Relaxed crystal structures

CdSnAsP (Cc), relaxed in r2SCAN+rVV10:
{"group": "Cc", "cell": {"a": 8.505, "b": 8.501, "c": 7.227, "beta": 125.7}, "sites": [["Cd", "4a", 0, 0.1355, 0], ["Sn", "4a", 0.0113, 0.3778, 0.5006], ["As", "4a", 0.1339, 0.1242, 0.7496], ["P", "4a", 0.1297, 0.3808, 0.2515]]}

CdPbSbP (Cc), relaxed in r2SCAN+rVV10:
{"group": "Cc", "cell": {"a": 8.901, "b": 8.919, "c": 7.618, "beta": 124.94}, "sites": [["Cd", "4a", 0, 0.1524, 0], ["Pb", "4a", 0.0365, 0.3846, 0.5036], ["Sb", "4a", 0.1401, 0.1122, 0.7524], ["P", "4a", 0.1513, 0.375, 0.2518]]}

CdGeSbP (Cc), relaxed in r2SCAN+rVV10:
{"group": "Cc", "cell": {"a": 8.58, "b": 8.57, "c": 7.044, "beta": 125.73}, "sites": [["Cd", "4a", 0, 0.1463, 0], ["Ge", "4a", 0.0386, 0.3912, 0.5008], ["Sb", "4a", 0.1615, 0.1342, 0.751], ["P", "4a", 0.1364, 0.3914, 0.251]]}

MgPbP2 (I-42d), relaxed in r2SCAN+rVV10:
{"group": "I-42d", "cell": {"a": 5.941, "c": 11.86}, "sites": [["Mg", "4a", 0, 0, 0], ["Pb", "4b", 0, 0, 0.5], ["P", "8d", 0.2392, 0.25, 0.125]]}
